Relaxed structures from a DFT study of La on Hf's site in a stack of orthorhombic Hf0.5Zr0.5O2 between TiN(111) electrodes with 5.6 more O per nm²

They can include metastable forms and reference structures, such as a clean host or a free molecule. Learned potentials proposed many of the starting structures, and made any amorphous part.

A periodic cell (Hf35LaN60O162Ti80Zr36), relaxed in r2SCAN:
374
Lattice="15.1531 0 0 0 10.5307 0 -0.4786 1.3889 25.1728" pbc="T T T"
Ti 1.732 2.492 0.035
Ti 7.71 2.513 0.024
Ti 10.662 2.502 0.005
Ti 4.682 2.557 0.028
Ti 9.188 5.077 0.042
Ti 6.172 5.186 0.007
Ti 12.297 5.235 0.022
Ti 1.709 7.771 0.046
Ti 4.667 7.83 0.021
Ti 7.743 7.79 0.013
Ti 10.745 7.806 0.034
Ti 9.2 10.336 0.046
Ti 3.221 5.112 0.078
Ti 3.186 10.358 0.055
N 12.263 3.447 1.008
N 1.68 0.765 1.134
N 4.698 0.778 1.129
N 7.709 0.767 1.138
N 10.73 0.761 1.108
N 13.789 0.831 1.059
N 0.196 3.431 1.081
N 6.205 3.424 1.125
N 1.666 6.025 1.123
N 7.711 6.036 1.132
N 10.756 6.007 1.08
N 4.702 6.062 1.149
N 13.793 6.08 1.113
N 0.148 8.698 1.077
N 6.213 8.686 1.116
N 12.285 8.712 1.09
N 3.202 3.392 1.176
N 9.202 3.365 1.173
N 9.232 8.631 1.165
N 3.188 8.654 1.175
Ti 13.803 4.31 2.247
Ti 9.236 1.642 2.309
Ti 0.136 1.66 2.282
Ti 3.176 1.656 2.312
Ti 6.208 1.664 2.316
Ti 12.293 1.685 2.258
Ti 1.676 4.289 2.3
Ti 4.712 4.283 2.339
Ti 7.705 4.274 2.332
Ti 10.741 4.268 2.278
Ti 0.13 6.932 2.293
Ti 3.203 6.935 2.329
Ti 6.21 6.928 2.312
Ti 9.239 6.917 2.308
Ti 12.291 6.945 2.297
Ti 4.699 9.543 2.326
Ti 7.72 9.539 2.33
Ti 1.679 9.559 2.299
Ti 10.747 9.551 2.29
Ti 13.79 9.594 2.267
N 1.663 2.543 3.54
N 10.761 2.537 3.531
N 13.793 2.557 3.509
N 0.149 5.182 3.526
N 12.279 5.181 3.513
N 1.658 7.807 3.539
N 10.766 7.801 3.541
N 13.794 7.822 3.522
N 0.148 10.45 3.527
N 12.28 10.458 3.512
N 4.701 2.524 3.571
N 7.724 2.516 3.577
N 3.186 5.173 3.561
N 6.21 5.154 3.575
N 9.235 5.152 3.554
N 4.706 7.796 3.579
N 7.727 7.783 3.575
N 3.188 10.437 3.559
N 6.21 10.416 3.568
N 9.233 10.419 3.559
Ti 1.657 0.8 4.785
Ti 4.709 0.771 4.813
Ti 7.711 0.75 4.821
Ti 10.758 0.787 4.778
Ti 13.794 0.793 4.769
Ti 0.146 3.432 4.766
Ti 3.181 3.418 4.806
Ti 6.221 3.378 4.837
Ti 9.247 3.415 4.8
Ti 12.29 3.437 4.753
Ti 4.71 6.038 4.814
Ti 7.711 6.022 4.821
Ti 10.751 6.045 4.778
Ti 1.659 6.063 4.787
Ti 13.797 6.052 4.781
Ti 6.223 8.645 4.837
Ti 0.146 8.697 4.772
Ti 3.178 8.684 4.805
Ti 9.246 8.676 4.798
Ti 12.293 8.702 4.759
N 12.284 1.693 5.94
N 1.663 4.317 5.947
N 10.763 4.322 5.93
N 12.284 6.956 5.944
N 10.764 9.593 5.928
N 6.202 1.609 6.029
N 9.257 1.645 5.975
N 0.159 1.673 5.972
N 3.182 1.687 5.96
N 7.735 4.24 6.038
N 4.685 4.276 5.992
N 13.784 4.314 5.966
N 0.16 6.94 5.971
N 6.205 6.874 6.036
N 9.258 6.91 5.974
N 3.184 6.956 5.967
N 4.685 9.541 5.991
N 7.737 9.506 6.038
N 1.665 9.587 5.95
N 13.786 9.584 5.961
Ti 10.787 2.597 7.026
Ti 13.794 2.568 7.048
Ti 12.221 5.2 7.025
Ti 10.79 7.866 7.021
Ti 12.23 10.468 7.024
Ti 7.734 2.438 7.108
Ti 4.677 2.549 7.096
Ti 1.7 2.582 7.05
Ti 6.198 5.09 7.111
Ti 0.169 5.183 7.057
Ti 3.155 5.216 7.054
Ti 9.273 5.175 7.082
Ti 7.742 7.705 7.109
Ti 1.694 7.848 7.052
Ti 4.681 7.815 7.1
Ti 13.798 7.838 7.05
Ti 0.166 10.445 7.059
Ti 6.201 10.362 7.109
Ti 9.274 10.44 7.084
Ti 3.161 10.483 7.051
O 1.644 0.848 8.331
O 10.769 0.864 8.252
O 3.182 3.493 8.295
O 12.32 3.493 8.309
O 1.642 6.118 8.327
O 10.758 6.148 8.256
O 3.183 8.761 8.289
O 12.32 8.757 8.297
O 4.588 0.633 8.53
O 7.571 0.622 8.505
O 13.99 0.816 8.5
O 6.317 3.238 8.481
O 9.365 3.284 8.479
O 0.002 3.429 8.511
O 4.578 5.905 8.523
O 7.569 5.896 8.495
O 14.012 6.073 8.512
O 6.368 8.522 8.528
O 9.371 8.542 8.493
O -0.008 8.701 8.517
Hf 0.508 1.782 9.796
Hf 13.509 4.409 9.758
Hf 0.488 7.038 9.793
Hf 8.027 9.47 9.845
Hf 13.498 9.69 9.761
Hf 5.875 1.584 9.897
Hf 8.101 4.225 9.866
Hf 5.871 6.813 9.902
Hf 10.652 1.949 9.996
Hf 3.328 4.575 10.04
Hf 10.631 7.242 9.992
Hf 3.33 9.851 10.03
O 12.137 5.8 10.529
O 1.858 8.445 10.64
O 12.131 11.096 10.591
O 1.873 3.176 10.653
O 9.283 5.786 10.689
O 9.342 11.057 10.709
O 7.319 2.575 10.819
O 4.641 3.139 10.814
O 12.077 3.257 10.82
O 4.631 8.421 10.794
O 12.06 8.579 10.793
O 1.94 0.64 10.874
O 6.659 5.166 10.869
O 1.924 5.895 10.866
O 7.216 7.855 10.937
O 6.753 10.531 10.974
O 14.551 3.184 11.131
O 14.59 5.818 11.148
O 14.532 8.444 11.129
O 14.604 11.071 11.117
O 9.54 3.319 11.219
O 9.447 8.64 11.16
O 4.47 0.675 11.261
O 4.442 5.955 11.258
Zr 10.924 4.736 11.997
Zr 10.882 10.018 12.03
Zr 13.06 1.916 12.136
Zr 3.099 2.121 12.121
O 10.807 6.891 12.133
Zr 13.051 7.217 12.139
Zr 3.081 7.391 12.092
Zr 0.914 4.555 12.182
Zr 0.922 9.82 12.168
Zr 8.419 1.654 12.364
Zr 8.493 7.045 12.401
Zr 5.483 4.371 12.462
Zr 5.493 9.626 12.454
O 6.778 3.007 13.334
O 6.958 5.913 13.324
O 1.641 3.063 13.444
O 11.843 3.208 13.374
O 12.433 5.645 13.351
O 2.13 5.857 13.444
O 1.654 8.336 13.448
O 11.927 8.545 13.424
O 12.321 10.976 13.402
O 9.741 5.371 13.524
O 6.913 8.445 13.465
O 7.06 11.007 13.492
O 2.112 11.111 13.452
O 9.634 10.5 13.619
O 4.32 7.959 13.688
O 4.26 2.666 13.771
O 14.196 2.438 13.895
O -0.187 5.054 13.938
O 14.207 7.702 13.882
O -0.229 10.35 13.885
O 9.284 2.488 13.96
O 4.705 5.234 14.146
O 9.242 7.886 14.091
O 4.685 10.52 14.1
Hf 10.961 6.874 14.528
Hf 10.923 1.57 14.585
Hf 0.712 1.564 14.71
Hf 5.831 1.64 14.744
Hf 3.01 4.24 14.687
Hf 13.247 4.18 14.658
Hf 0.715 6.825 14.707
Hf 5.798 6.937 14.749
Hf 3.008 9.513 14.678
Hf 13.263 9.49 14.689
Hf 8.123 9.553 14.748
La 8.193 4.344 14.792
O 12.179 5.615 15.834
O 11.837 2.951 15.89
O 11.82 8.224 15.911
O 12.195 10.85 15.924
O 1.717 2.95 15.971
O 2.053 5.586 15.984
O 1.72 8.226 15.972
O 6.772 8.31 16
O 2.063 10.852 15.989
O 7.109 10.89 16.012
O 6.706 2.932 16.115
O 6.974 5.76 16.113
O 9.725 6.221 16.231
O 9.773 0.985 16.303
O 4.093 8.967 16.406
O 14.836 1.031 16.455
O 4.731 1.096 16.52
O 4.064 3.711 16.457
O 14.191 3.684 16.473
O -0.307 6.306 16.458
O 4.678 6.39 16.503
O 9.14 8.956 16.505
O 14.226 8.95 16.455
O 9.214 3.57 16.756
Zr 13.172 1.917 17.213
Zr 10.85 4.595 17.193
Zr 13.191 7.211 17.184
Zr 10.807 9.838 17.208
Zr 8.177 1.892 17.303
Zr 3.092 1.95 17.293
Zr 0.699 4.559 17.27
Zr 5.699 4.581 17.317
Zr 3.073 7.218 17.287
Zr 8.166 7.201 17.252
Zr 0.708 9.839 17.298
Zr 5.721 9.852 17.266
O 12.183 5.846 18.419
O 11.799 3.192 18.478
O 11.825 8.469 18.478
O 12.16 11.107 18.523
O 1.72 3.251 18.59
O 6.769 3.257 18.634
O 2.056 5.873 18.58
O 7.136 5.876 18.597
O 1.737 8.527 18.602
O 6.767 8.502 18.584
O 7.097 11.114 18.57
O 2.046 11.156 18.589
O 14.225 2.521 18.944
O 9.793 5.186 18.916
O 14.227 7.83 18.94
O 9.757 10.443 18.945
O 4.117 2.578 19.047
O -0.339 5.187 18.991
O 4.691 5.201 19.04
O 4.128 7.841 19.036
O 9.184 7.805 18.983
O -0.333 10.447 19.035
O 4.694 10.466 19.017
O 9.111 2.471 19.136
Hf 13.141 4.252 19.706
Hf 10.872 6.896 19.733
Hf 10.824 1.637 19.788
Hf 0.679 1.663 19.821
Hf 5.795 1.666 19.796
Hf 8.19 4.288 19.807
Hf 0.674 6.92 19.781
Hf 5.797 6.921 19.8
Hf 8.144 9.523 19.802
Hf 13.147 9.511 19.76
Hf 3.055 4.281 19.855
Hf 3.11 9.54 19.851
O 12.164 5.594 20.937
O 11.82 2.968 21.05
O 11.806 8.242 21.043
O 7.095 5.572 21.117
O 7.103 10.852 21.101
O 12.189 10.912 21.138
O 1.679 2.974 21.182
O 6.739 2.981 21.222
O 2.057 5.618 21.178
O 1.668 8.243 21.197
O 6.787 8.217 21.208
O 2.103 10.869 21.179
O 9.707 6.256 21.321
O 14.191 3.627 21.355
O -0.359 6.334 21.423
O 14.151 8.956 21.426
O 9.743 11.505 21.439
O 9.204 3.638 21.492
O 4.727 6.29 21.453
O 9.199 8.882 21.478
O -0.323 11.54 21.531
O 4.737 11.557 21.453
O 4.1 3.642 21.562
O 4.118 8.878 21.566
Zr 8.195 1.928 22.244
Zr 10.807 9.796 22.238
Zr 3.13 1.919 22.274
Zr 13.254 2.044 22.342
Zr 10.838 4.666 22.296
Zr 3.119 7.108 22.318
Zr 8.205 7.092 22.29
Zr 0.587 9.794 22.269
Zr 0.45 4.683 22.372
Zr 5.684 4.661 22.403
Zr 5.682 9.918 22.405
Zr 13.255 7.239 22.509
O 11.709 6.245 23.32
O 14.054 5.463 23.624
O 11.838 3.172 23.742
O 11.847 8.755 23.735
O -0.291 3.002 23.83
O 9.574 5.292 23.821
O 7.027 5.803 23.779
O -0.265 8.379 23.819
O 7.174 10.994 23.795
O 5.719 3.174 23.924
O 1.447 5.685 23.919
O 4.219 5.689 23.884
O 5.722 8.457 23.934
O 1.226 10.894 23.933
O 4.223 10.938 23.88
O 13.317 11.139 23.887
O 8.653 2.833 24.013
O 2.73 2.955 23.992
O 8.72 8.172 23.989
O 2.717 8.255 23.984
O 10.226 10.874 23.978
Ti 13.389 3.98 25.088
Ti -0.341 6.604 25.11
Ti 13.308 9.21 25.111
Ti -0.294 11.873 25.147
Ti 5.722 11.837 25.168
Ti 11.776 11.857 25.157

A periodic cell (Hf35LaN60O162Ti80Zr36, net moment 1 μB), relaxed in r2SCAN:
374
Lattice="15.1531 0 0 0 10.5307 0 -0.4786 1.3889 25.1728" pbc="T T T"
Ti 1.717 2.482 0.035
Ti 7.699 2.509 0.018
Ti 10.657 2.494 0.003
Ti 4.673 2.554 0.017
Ti 9.169 5.063 0.035
Ti 6.165 5.182 -0.002
Ti 12.278 5.223 0.026
Ti 1.691 7.758 0.044
Ti 4.659 7.827 0.012
Ti 7.731 7.784 0.008
Ti 10.738 7.801 0.029
Ti 9.189 10.328 0.04
Ti 3.177 10.352 0.05
Ti 3.213 5.104 0.072
N 12.252 3.44 1.011
N 1.669 0.754 1.134
N 4.687 0.773 1.123
N 7.699 0.761 1.134
N 10.72 0.753 1.106
N 13.778 0.825 1.059
N 0.184 3.421 1.084
N 6.194 3.418 1.12
N 1.659 6.015 1.124
N 7.7 6.03 1.13
N 10.742 5.998 1.077
N 4.691 6.057 1.142
N 13.781 6.07 1.099
N 0.137 8.69 1.079
N 6.202 8.681 1.111
N 12.274 8.705 1.09
N 3.191 3.384 1.171
N 9.193 3.356 1.171
N 3.175 8.646 1.169
N 9.223 8.625 1.16
Ti 13.791 4.302 2.247
Ti 3.166 1.648 2.309
Ti 9.224 1.636 2.307
Ti 0.125 1.652 2.284
Ti 6.196 1.656 2.311
Ti 12.282 1.679 2.26
Ti 1.665 4.282 2.299
Ti 4.699 4.275 2.334
Ti 7.695 4.266 2.33
Ti 10.729 4.26 2.279
Ti 0.116 6.921 2.288
Ti 3.191 6.928 2.326
Ti 6.198 6.92 2.306
Ti 9.228 6.91 2.304
Ti 12.281 6.94 2.294
Ti 4.688 9.537 2.321
Ti 7.709 9.532 2.326
Ti 10.737 9.545 2.289
Ti 1.666 9.551 2.298
Ti 13.777 9.584 2.269
N 1.649 2.533 3.54
N 10.749 2.529 3.532
N 13.779 2.548 3.51
N 0.135 5.172 3.526
N 12.267 5.173 3.512
N 1.644 7.797 3.538
N 10.754 7.793 3.538
N 13.78 7.813 3.523
N 0.134 10.441 3.528
N 12.268 10.45 3.512
N 4.688 2.516 3.567
N 7.711 2.509 3.572
N 6.197 5.148 3.569
N 9.224 5.146 3.552
N 3.172 5.165 3.558
N 4.692 7.788 3.573
N 7.714 7.776 3.57
N 3.174 10.428 3.556
N 6.198 10.411 3.563
N 9.222 10.412 3.557
Ti 7.7 0.745 4.815
Ti 1.641 0.789 4.785
Ti 4.694 0.762 4.81
Ti 10.746 0.779 4.78
Ti 13.778 0.783 4.771
Ti 0.13 3.424 4.77
Ti 3.165 3.408 4.803
Ti 6.207 3.373 4.828
Ti 9.234 3.409 4.799
Ti 12.275 3.429 4.757
Ti 4.693 6.028 4.809
Ti 7.699 6.014 4.816
Ti 10.74 6.037 4.777
Ti 13.784 6.043 4.782
Ti 1.641 6.052 4.787
Ti 6.208 8.641 4.825
Ti 0.133 8.688 4.773
Ti 3.163 8.675 4.802
Ti 9.232 8.668 4.795
Ti 12.279 8.694 4.761
N 12.269 1.687 5.946
N 1.643 4.308 5.948
N 10.754 4.317 5.936
N 12.268 6.947 5.945
N 1.648 9.577 5.949
N 10.755 9.589 5.929
N 6.189 1.599 6.026
N 9.242 1.64 5.974
N 0.142 1.664 5.978
N 3.167 1.677 5.959
N 7.72 4.233 6.029
N 4.666 4.27 5.982
N 13.772 4.3 5.966
N 0.144 6.927 5.976
N 3.169 6.946 5.968
N 6.188 6.864 6.027
N 9.246 6.904 5.972
N 4.669 9.536 5.981
N 7.725 9.501 6.027
N 13.771 9.572 5.965
Ti 10.765 2.588 7.032
Ti 12.225 5.19 7.029
Ti 10.771 7.868 7.023
Ti 3.144 10.47 7.048
Ti 12.222 10.465 7.035
Ti 7.717 2.436 7.104
Ti 4.664 2.548 7.09
Ti 1.687 2.574 7.051
Ti 13.777 2.561 7.06
Ti 6.183 5.071 7.106
Ti 0.147 5.165 7.07
Ti 3.137 5.202 7.051
Ti 9.254 5.165 7.076
Ti 7.722 7.702 7.101
Ti 1.68 7.84 7.052
Ti 4.672 7.817 7.093
Ti 13.78 7.824 7.056
Ti 6.189 10.338 7.107
Ti 0.148 10.433 7.064
Ti 9.261 10.432 7.083
O 10.764 6.147 8.244
O 1.626 0.839 8.328
O 10.753 0.865 8.257
O 3.168 3.486 8.293
O 12.308 3.494 8.327
O 1.626 6.106 8.327
O 3.168 8.755 8.283
O 12.304 8.754 8.306
O 4.58 0.629 8.511
O 7.575 0.611 8.479
O 13.963 0.781 8.498
O 6.279 3.227 8.453
O 9.339 3.29 8.466
O -0.014 3.411 8.504
O 4.565 5.904 8.505
O 7.547 5.889 8.465
O 13.969 6.05 8.518
O 6.326 8.518 8.485
O 9.337 8.548 8.456
O -0.026 8.681 8.515
Hf 0.493 1.781 9.798
Hf 13.44 4.423 9.83
Hf 0.485 7.027 9.798
Hf 8.05 9.476 9.844
Hf 13.472 9.657 9.783
Hf 5.852 1.587 9.887
Hf 8.107 4.233 9.877
Hf 5.847 6.813 9.887
Hf 10.65 1.941 10.021
Hf 3.308 4.568 10.048
Hf 10.625 7.157 10.005
Hf 3.316 9.846 10.032
O 9.259 5.805 10.599
O 12.078 5.804 10.628
O 1.849 8.44 10.637
O 12.118 11.058 10.598
O 1.857 3.172 10.657
O 9.336 11.022 10.713
O 7.32 2.562 10.774
O 4.635 3.142 10.809
O 4.62 8.417 10.788
O 12.041 8.497 10.837
O 1.932 0.643 10.873
O 12.047 3.237 10.862
O 6.653 5.18 10.858
O 1.914 5.894 10.875
O 7.2 7.883 10.876
O 6.742 10.535 10.948
O 14.534 3.172 11.125
O 14.592 5.802 11.138
O 14.537 8.428 11.139
O 9.475 8.593 11.145
O 14.601 11.049 11.105
O 4.458 0.676 11.247
O 9.521 3.289 11.227
O 4.429 5.951 11.248
Zr 10.878 9.978 12.04
Zr 13.078 1.888 12.141
Zr 3.097 2.123 12.12
Zr 3.076 7.395 12.095
Zr 0.916 4.555 12.214
Zr 10.838 4.67 12.225
Zr 13.094 7.191 12.176
Zr 0.927 9.823 12.179
Zr 8.391 1.638 12.336
O 10.574 6.726 12.412
Zr 8.419 7.025 12.352
Zr 5.486 9.635 12.446
Zr 5.46 4.387 12.475
O 6.789 3.003 13.273
O 12.604 5.586 13.259
O 6.876 5.903 13.307
O 1.662 3.06 13.449
O 11.886 3.094 13.384
O 2.143 5.863 13.446
O 6.887 8.44 13.436
O 11.925 8.498 13.418
O 12.326 10.938 13.396
O 1.661 8.341 13.452
O 7.063 10.985 13.467
O 2.12 11.114 13.455
O 4.314 7.973 13.688
O 9.668 10.4 13.666
O 4.282 2.689 13.754
O 14.227 2.444 13.883
O 14.232 7.704 13.904
O -0.222 10.357 13.892
O 9.243 2.409 13.979
O -0.127 5.041 14.015
O 4.691 10.54 14.092
O 4.688 5.248 14.171
O 9.084 7.656 14.238
O 10.408 4.941 14.267
Hf 10.933 1.562 14.592
Hf 10.949 6.876 14.604
Hf 0.722 1.57 14.718
Hf 5.864 1.658 14.717
Hf 3.012 4.242 14.706
Hf 13.232 4.185 14.659
La 8.248 4.405 14.675
Hf 0.74 6.829 14.734
Hf 5.8 6.949 14.75
Hf 3.022 9.523 14.685
Hf 8.114 9.514 14.74
Hf 13.26 9.48 14.688
O 11.864 2.97 15.894
O 12.339 5.701 15.877
O 11.849 8.278 15.926
O 12.226 10.874 15.919
O 1.74 2.958 15.977
O 6.738 2.992 16.043
O 2.102 5.603 15.998
O 1.754 8.244 15.974
O 6.758 8.348 15.995
O 2.091 10.867 15.997
O 7.149 10.924 15.976
O 7.042 5.793 16.07
O 9.836 1.047 16.37
O 4.112 8.986 16.417
O -0.287 1.048 16.474
O 4.773 1.126 16.513
O 4.086 3.723 16.471
O 14.22 3.696 16.479
O -0.22 6.353 16.53
O 4.729 6.408 16.53
O 9.85 6.354 16.458
O 9.139 9.022 16.518
O 14.254 8.967 16.457
O 9.185 3.658 16.756
Zr 10.875 4.621 17.136
Zr 13.19 1.937 17.213
Zr 8.18 7.242 17.249
Zr 13.216 7.224 17.189
Zr 5.754 9.883 17.248
Zr 10.836 9.858 17.212
Zr 8.192 1.948 17.262
Zr 3.119 1.962 17.296
Zr 0.717 4.573 17.274
Zr 5.753 4.604 17.275
Zr 3.099 7.231 17.293
Zr 0.728 9.851 17.299
O 12.219 5.841 18.432
O 11.811 3.199 18.463
O 11.844 8.469 18.48
O 7.134 11.128 18.543
O 12.193 11.111 18.521
O 1.743 3.258 18.592
O 6.781 3.259 18.598
O 2.094 5.879 18.591
O 7.169 5.879 18.571
O 1.759 8.533 18.598
O 6.779 8.516 18.576
O 2.073 11.164 18.596
O 14.236 2.532 18.96
O -0.304 5.184 19.019
O 4.732 5.2 19.034
O 9.856 5.155 18.969
O 9.18 7.811 19.018
O 14.247 7.84 18.972
O 9.81 10.431 18.989
O 4.722 10.476 19.011
O 9.119 2.471 19.126
O 4.127 2.577 19.067
O 4.141 7.846 19.055
O -0.303 10.451 19.052
Hf 13.146 4.265 19.696
Hf 10.884 6.893 19.711
Hf 0.698 1.675 19.821
Hf 5.821 1.672 19.777
Hf 10.842 1.652 19.768
Hf 3.085 4.297 19.842
Hf 8.217 4.294 19.779
Hf 0.699 6.924 19.776
Hf 5.821 6.921 19.781
Hf 8.164 9.54 19.792
Hf 13.164 9.518 19.759
Hf 3.127 9.558 19.842
O 11.823 2.996 21.042
O 12.207 5.628 20.958
O 11.807 8.258 21.039
O 7.127 5.592 21.099
O 7.128 10.875 21.09
O 12.209 10.937 21.134
O 1.688 2.993 21.187
O 6.747 3 21.204
O 2.086 5.633 21.19
O 6.79 8.24 21.2
O 1.681 8.261 21.191
O 2.121 10.885 21.185
O 9.741 6.289 21.343
O 14.19 3.642 21.369
O -0.328 6.353 21.437
O 9.203 3.661 21.496
O 4.761 6.302 21.452
O 9.194 8.917 21.502
O 14.143 8.973 21.45
O 9.775 11.542 21.45
O -0.306 11.555 21.539
O 4.764 11.568 21.451
O 4.112 3.659 21.566
O 4.125 8.897 21.569
Zr 8.211 1.947 22.228
Zr 10.822 9.814 22.227
Zr 3.152 1.936 22.261
Zr 13.256 2.051 22.329
Zr 10.849 4.681 22.284
Zr 3.149 7.133 22.3
Zr 8.216 7.118 22.269
Zr 0.595 9.802 22.263
Zr 0.464 4.689 22.359
Zr 5.711 4.666 22.382
Zr 5.704 9.928 22.39
Zr 13.246 7.228 22.471
O 11.712 6.251 23.329
O 14.044 5.462 23.622
O 11.835 3.17 23.742
O 11.843 8.756 23.733
O -0.296 3.001 23.841
O 9.593 5.284 23.833
O 7.032 5.797 23.778
O -0.274 8.372 23.83
O 7.167 10.987 23.795
O 5.713 3.176 23.917
O 1.422 5.662 23.944
O 4.212 5.696 23.881
O 5.714 8.457 23.928
O 1.21 10.88 23.944
O 4.216 10.942 23.878
O 13.306 11.142 23.887
O 8.645 2.831 24.014
O 2.721 2.947 23.991
O 2.708 8.245 23.982
O 8.708 8.163 23.996
O 10.219 10.869 23.981
Ti 13.381 3.976 25.081
Ti -0.337 6.589 25.108
Ti 13.301 9.211 25.107
Ti -0.306 11.867 25.146
Ti 5.711 11.832 25.162
Ti 11.767 11.847 25.155
